Relaxed structures from a DFT study of a regular As-As bond near the interface of Al2O3 on As-terminated In0.5Ga0.5As(001)

They can include metastable forms and reference structures, such as a clean host or a free molecule. Learned potentials proposed many of the starting structures, and made any amorphous part.

A reaction's end (Al58As56Ga24H6In24O82), relaxed in HSE06:
250
Lattice="11.849 0 0 0 11.7451 0 -0.5169 -0.4714 31.2563" pbc="T T T"
As 1.014 0.663 0.24
As 7.987 2.022 0.204
As 4.179 4.649 0.186
As 10.711 4.705 0.432
H 5.264 5.691 0.402
As 8.313 7.577 0.373
As 0.71 6.38 0.53
As 3.58 9.31 0.594
As 9.738 9.6 0.718
In 0.03 2.65 1.598
In 5.796 2.857 1.642
In 5.853 8.621 1.629
Ga 2.751 11.406 1.61
Ga 8.583 11.681 1.727
Ga 2.671 5.605 1.916
In 11.808 8.492 1.932
Ga 9.136 5.745 1.977
As 4.187 1.251 3.021
As 10.132 1.309 3.122
As 7.418 4.317 3.143
As 4.221 7.108 3.193
As 7.325 10.109 3.219
As 1.462 4.033 3.332
As 1.478 10.07 3.309
As 10.22 7.209 3.562
Ga 8.739 2.747 4.605
In 5.721 11.599 4.649
Ga 2.911 2.651 4.697
In 5.766 5.656 4.71
Ga 2.868 8.58 4.7
In 11.648 11.541 4.669
In -0.061 5.567 4.829
Ga 8.711 8.682 4.792
As 1.467 1.225 6.137
As 7.367 1.293 6.106
As 4.224 4.145 6.183
As 10.072 4.157 6.183
As 1.51 7.129 6.196
As 7.329 7.167 6.178
As 4.191 10.095 6.159
As 10.101 10.12 6.218
In -0.122 2.709 7.616
Ga 2.848 5.644 7.629
Ga 8.72 5.691 7.62
In 11.717 8.598 7.64
Ga 2.809 11.527 7.64
Ga 8.723 11.597 7.623
In 5.813 2.714 7.668
In 5.769 8.645 7.667
As 4.186 1.252 9.115
As 10.107 1.279 9.088
As 1.444 4.216 9.082
As 7.363 4.243 9.115
As 4.179 7.129 9.09
As 10.084 7.152 9.1
As 1.446 10.076 9.119
As 7.372 10.133 9.104
Ga 2.815 2.757 10.546
Ga 8.76 2.773 10.535
In 5.74 5.689 10.599
In 11.662 5.654 10.559
Ga 2.807 8.572 10.562
Ga 8.729 8.661 10.573
In -0.156 11.561 10.57
In 5.792 11.565 10.621
As 1.409 1.346 12.006
As 7.391 1.369 12.031
As 1.389 7.127 12.017
As 7.329 7.191 12.023
As 4.214 10.012 12.008
As 4.155 4.199 12.07
As 10.107 4.169 12.061
As 10.107 10.125 12.058
Ga 2.822 -0.189 13.315
Ga 8.681 5.675 13.414
Ga 8.786 -0.052 13.494
Ga 2.699 5.633 13.496
In -0.161 8.618 13.517
In -0.143 2.754 13.617
In 5.821 2.805 13.569
In 5.777 8.605 13.615
As 4.158 1.226 14.805
As 1.44 10.224 14.82
As 4.028 7.087 14.944
As 9.991 7.115 14.875
As 7.424 10.249 14.901
As 7.328 4.395 15.065
As 10.143 1.317 15.158
As 1.397 4.224 15.153
Ga 2.862 8.838 16.273
Ga 8.801 8.759 16.311
In 5.642 -0.219 16.38
Ga 2.79 2.502 16.422
Ga 8.712 2.915 16.481
In 11.537 5.77 16.489
In -0.07 -0.252 16.614
In 5.529 5.696 16.59
As 0.754 7.964 17.494
As 6.582 7.965 17.499
H 8.435 0.318 17.76
As 2.134 0.554 17.791
As 7.324 1.353 17.779
As 4.566 3.497 17.776
As 10.656 9.453 17.913
As 4.676 9.583 17.854
As 9.979 4.518 18.242
H 1.078 7.673 18.944
Al 2.995 3.973 19.442
O 1.396 4.687 19.747
O 9.617 -0.226 19.752
O 6.862 5.926 19.825
Al -0.18 3.776 19.873
Al 6.903 7.874 19.898
O -0.02 1.993 19.952
Al 8.616 5.734 19.959
Al 1.546 1.082 20.068
Al 7.466 1.764 20.208
O 6.937 9.65 20.171
O 4.538 0.384 20.307
O 8.758 7.509 20.387
Al 10.401 1.071 20.517
O 9.13 2.357 20.53
O 3.809 5.196 20.546
Al 8.334 10.696 20.513
O 2.732 2.513 20.638
Al 5.642 10.862 20.639
Al 4.493 1.996 20.749
O 6.101 2.812 20.715
Al 5.458 5.781 20.871
O 7.138 0.189 20.968
Al 2.118 5.868 21.034
O 5.436 7.55 21.076
O 1.069 -0.085 21.26
O 2.614 7.556 21.373
O 11.143 3.893 21.599
O 8.733 4.973 21.58
O 0.384 6.409 21.599
Al 9.809 8.27 21.656
O -0.342 8.913 21.82
O 9.101 9.894 21.888
Al 9.331 3.346 22.027
Al 4.116 8.369 21.978
O 4.747 10.075 22.02
O 10.467 0.777 22.298
Al 1.063 7.895 22.349
Al 0.597 10.433 22.346
O 6.232 5.153 22.393
O 4.399 2.698 22.482
Al 6.174 3.344 22.464
O 1.99 4.793 22.491
Al 0.194 5.011 22.641
O 7.793 2.566 22.662
Al 2.7 3.224 22.74
Al 7.914 5.901 22.891
O 9.221 7.191 22.973
O 1.915 9.452 22.972
Al 11.393 1.883 23.332
O 1.218 2.46 23.295
Al 9.689 10.842 23.253
Al 4.795 11.026 23.584
O 5.88 0.803 23.729
O 10.103 3.052 23.687
O 4.061 7.769 23.675
O 11.372 10.728 23.814
Al 7.467 1.491 24.029
O 8.455 0.019 24.088
O 3.535 0.563 24.1
O 1.185 7.396 24.063
O 6.092 3.216 24.306
O 8.308 4.877 24.348
O 11.441 5.228 24.319
O 7.044 7.007 24.277
Al 4.631 1.993 24.43
O 6.123 10.081 24.41
Al 2.548 8.637 24.52
O 9.025 9.416 24.527
O 3.191 3.322 24.6
Al 8.791 7.688 24.639
Al 5.322 7.201 24.745
O 3.747 10.008 24.818
Al 9.948 4.363 24.904
O -0.042 1.401 24.988
Al 6.633 4.742 25.041
Al 7.712 10.419 25.034
Al 1.504 2.399 25.194
O 5.015 5.512 25.209
Al 0.717 6.25 25.325
Al -0.16 -0.278 25.388
Al 3.006 -0.259 25.635
O 7.866 1.72 25.817
Al 3.508 4.669 25.768
O 2.368 5.937 25.92
O 9.632 6.937 25.924
O 1.346 10.778 25.902
Al 5.298 9.85 26.002
O 2.456 1.329 26.265
O 4.94 2.029 26.254
O 0.953 3.647 26.252
O 5.238 8.087 26.271
O 2.217 8.483 26.279
O 9.841 3.492 26.439
O 10.299 0.077 26.474
Al 9.514 1.703 26.561
O 7.113 10.05 26.644
Al 6.543 2.464 26.748
O 6.79 4.232 26.698
O 4.397 11.153 26.828
O 0.255 6.83 26.937
O 11.15 9.328 27.239
Al 10.442 7.663 27.332
Al 1.118 9.592 27.303
O 3.485 3.916 27.411
Al 2.097 7.05 27.439
Al 3.477 2.121 27.488
Al 1.079 3.649 27.971
Al 5.162 7.598 27.983
Al 10.626 10.879 27.995
O 3.778 6.55 28.21
O 8.755 8.368 28.199
O 9.361 1.928 28.329
Al 9.678 3.711 28.284
Al 6.755 4.935 28.314
Al 7.749 9.909 28.331
O 6.923 2.272 28.439
O 6.609 6.683 28.423
O 0.478 11.188 28.36
Al 4.762 -0.283 28.537
O 1.861 2.156 28.613
O 1.795 8.536 28.631
O 6.542 -0.313 28.705
O 11.339 4.067 28.699
O 8.466 4.944 28.74
O 1.665 5.269 28.716
O 4.693 9.142 28.743
O 9.044 11.097 28.743
O 4.455 1.496 28.86
Al 3.582 4.924 28.945
O 10.421 6.701 28.896
Al 7.941 0.849 29.088
Al 8.574 6.819 29.116
O 5.395 4.24 29.19
O 3.048 11.129 29.169
Al 1.575 0.495 29.337
Al -0.049 5.682 29.371
Al 3.079 9.36 29.548
Al 5.661 2.503 29.689
H 5.885 9.329 29.652
O 6.869 9.34 29.86
H 7.061 8.499 30.33
H 9.624 9.314 30.534

A reaction's end (Al58As56Ga24H6In24O82), relaxed in HSE06:
250
Lattice="11.849 0 0 0 11.7451 0 -0.5169 -0.4714 31.2563" pbc="T T T"
As 7.983 2.196 0.183
As 4.096 4.624 0.172
As 7.794 7.123 0.211
As 1.021 0.755 0.291
As 10.676 4.755 0.313
As 0.66 6.45 0.277
H 5.159 5.685 0.383
As 9.944 10.41 0.37
As 3.53 9.338 0.648
In 5.834 8.588 1.546
In 0.018 2.789 1.576
Ga 2.725 11.437 1.648
In 5.715 2.921 1.654
In 11.695 8.532 1.673
Ga 8.642 0.263 1.813
Ga 2.576 5.727 1.803
Ga 9 5.713 1.853
As 4.137 1.298 3.025
As 7.35 10.2 3.042
As 4.173 7.148 3.149
As 10.173 1.514 3.221
As 7.371 4.318 3.165
As 1.342 10.072 3.216
As 1.434 4.168 3.294
As 10.102 7.298 3.338
Ga 2.793 8.621 4.626
In 5.73 11.617 4.566
Ga 2.861 2.739 4.663
Ga 8.692 2.844 4.679
In 5.718 5.71 4.681
In 11.692 5.719 4.703
Ga 8.679 8.773 4.674
In 11.624 11.589 4.655
As 1.434 1.294 6.102
As 7.326 1.316 6.09
As 1.449 7.185 6.144
As 7.305 7.252 6.101
As 4.147 10.148 6.072
As 4.185 4.199 6.163
As 10.051 4.296 6.16
As 10.054 10.163 6.171
Ga 8.685 -0.116 7.6
In 5.775 2.756 7.64
In 11.686 2.79 7.569
Ga 2.792 5.697 7.587
Ga 8.679 5.79 7.593
In 5.723 8.7 7.599
In 11.678 8.657 7.604
Ga 2.793 11.586 7.588
As 10.078 1.334 9.042
As 4.143 7.179 9.04
As 4.157 1.294 9.092
As 1.411 4.263 9.059
As 7.333 4.298 9.072
As 10.055 7.218 9.085
As 1.423 10.134 9.072
As 7.329 10.165 9.073
In 11.667 -0.13 10.53
Ga 2.785 2.798 10.522
Ga 8.729 2.821 10.499
In 11.629 5.702 10.536
Ga 2.777 8.62 10.523
In 5.764 -0.141 10.597
In 5.704 5.734 10.558
Ga 8.694 8.708 10.556
As 1.386 1.381 11.985
As 7.37 1.407 12.006
As 4.134 4.237 12.045
As 10.081 4.205 12.037
As 1.368 7.169 11.99
As 7.3 7.22 12
As 4.187 10.048 11.983
As 10.087 10.169 12.03
Ga 2.799 -0.156 13.298
Ga 8.655 5.703 13.398
Ga 8.764 -0.019 13.474
In 5.797 2.836 13.55
Ga 2.677 5.667 13.474
In -0.185 8.653 13.495
In -0.167 2.788 13.596
In 5.751 8.636 13.59
As 4.143 1.25 14.793
As 1.427 10.247 14.806
As 4.014 7.11 14.928
As 9.974 7.137 14.861
As 7.405 10.271 14.883
As 10.13 1.341 15.142
As 1.381 4.25 15.136
As 7.315 4.413 15.057
Ga 8.782 8.779 16.298
Ga 2.851 8.858 16.262
In 5.624 -0.204 16.372
Ga 2.777 2.527 16.414
Ga 8.701 2.927 16.476
In 11.519 5.787 16.482
In -0.081 -0.231 16.601
In 5.517 5.718 16.577
As 0.74 7.983 17.48
As 6.574 7.976 17.509
H 8.434 0.318 17.741
As 2.125 0.574 17.786
As 7.324 1.353 17.776
As 4.557 3.517 17.766
As 10.64 9.472 17.899
As 4.667 9.595 17.851
As 9.992 4.51 18.254
H 1.063 7.693 18.932
Al 3.004 3.966 19.457
O 9.612 -0.243 19.766
O 1.404 4.675 19.779
O 6.868 5.914 19.842
Al -0.17 3.759 19.898
Al 6.904 7.856 19.912
O -0.007 1.972 19.983
Al 8.624 5.716 19.974
Al 1.56 1.058 20.083
Al 7.481 1.74 20.207
O 6.938 9.627 20.205
O 4.537 0.347 20.333
O 8.769 7.491 20.397
Al 10.408 1.048 20.53
O 9.144 2.339 20.538
Al 8.34 10.672 20.537
O 3.816 5.178 20.573
O 2.753 2.5 20.651
O 6.111 2.785 20.719
Al 5.649 10.838 20.682
Al 4.507 1.963 20.761
Al 5.466 5.761 20.893
O 7.146 0.171 20.982
Al 2.122 5.851 21.07
O 5.438 7.527 21.104
O 1.108 -0.125 21.273
O 2.613 7.531 21.43
O 11.157 3.878 21.627
O 8.741 4.953 21.596
O 0.385 6.378 21.656
Al 9.825 8.242 21.666
O -0.327 8.879 21.845
O 9.116 9.865 21.907
Al 9.347 3.326 22.036
Al 4.123 8.334 22.026
O 4.762 10.039 22.067
O 10.495 0.746 22.303
O 6.243 5.123 22.41
Al 1.057 7.854 22.424
Al 0.617 10.398 22.361
O 4.418 2.657 22.493
Al 6.189 3.313 22.471
O 2.015 4.783 22.528
O 7.81 2.544 22.667
Al 2.725 3.208 22.73
Al 0.215 4.976 22.696
Al 7.922 5.878 22.912
O 9.229 7.173 22.988
O 1.911 9.409 23.036
Al 11.426 1.857 23.322
O 1.243 2.454 23.274
Al 9.698 10.793 23.287
Al 4.815 10.977 23.633
O 5.898 0.762 23.725
O 10.121 3.011 23.694
O 4.066 7.732 23.724
O 11.388 10.692 23.829
Al 7.487 1.454 24.022
O 8.47 -0.012 24.099
O 3.554 0.504 24.136
O 1.159 7.351 24.149
O 6.107 3.172 24.314
O 7.055 6.996 24.29
Al 4.645 1.944 24.428
O 8.319 4.855 24.373
O -0.399 5.188 24.381
O 6.148 10.062 24.48
O 3.219 3.279 24.602
Al 8.791 7.681 24.642
Al 2.549 8.594 24.577
O 9.028 9.407 24.57
Al 5.339 7.176 24.792
Al 9.954 4.302 24.914
O 3.762 9.956 24.884
O 0.036 1.366 24.961
Al 6.641 4.692 25.057
Al 7.732 10.427 25.112
Al 1.557 2.366 25.188
O 5.034 5.477 25.233
Al -0.106 -0.295 25.38
Al 0.72 6.188 25.434
Al 3.031 -0.306 25.688
O 7.896 1.679 25.81
Al 3.525 4.615 25.787
O 9.656 6.973 25.936
O 2.402 5.906 25.966
O 1.362 10.725 25.956
Al 5.333 9.831 26.073
O 4.956 1.95 26.245
O 1.02 3.624 26.247
O 2.474 1.285 26.287
O 5.272 8.067 26.319
O 2.178 8.411 26.327
O 10.362 0.09 26.462
O 9.854 3.46 26.452
Al 9.521 1.689 26.601
Al 6.554 2.393 26.72
O 6.792 4.156 26.705
O 7.124 10.114 26.739
O 4.417 11.114 26.901
O 0.265 6.675 27.156
O 11.143 9.29 27.287
O 3.542 3.838 27.414
Al 10.281 7.724 27.392
Al 1.129 9.54 27.366
Al 3.528 2.029 27.512
Al 2.197 6.991 27.502
Al 1.139 3.603 27.975
Al 5.216 7.614 28.047
Al 10.656 10.889 27.967
O 8.645 8.369 28.228
Al 9.713 3.71 28.324
Al 6.755 4.875 28.307
O 3.861 6.519 28.258
O 9.392 1.938 28.37
O 6.909 2.098 28.389
O 6.638 6.628 28.379
O 0.491 11.133 28.409
Al 7.766 9.925 28.483
O 1.887 2.102 28.632
O -0.463 4.123 28.606
O 9.065 11.158 28.642
Al 4.786 11.278 28.646
O 8.452 4.891 28.73
O 1.77 5.224 28.673
O 1.84 8.47 28.677
O 4.767 9.156 28.793
O 4.481 1.373 28.893
Al 3.628 4.861 28.944
O 10.286 6.72 28.89
Al -0.01 5.833 28.971
O 6.561 11.245 28.993
Al 7.98 0.834 29.139
Al 8.451 6.788 29.137
O 5.42 4.14 29.183
O 3.034 11.056 29.226
Al 1.594 0.45 29.37
Al 3.126 9.294 29.603
Al 5.689 2.408 29.672
O 7.909 9.547 30.472
H 10.208 10.681 30.586
H 7.156 9.999 30.873
H 6.437 5.483 31.001
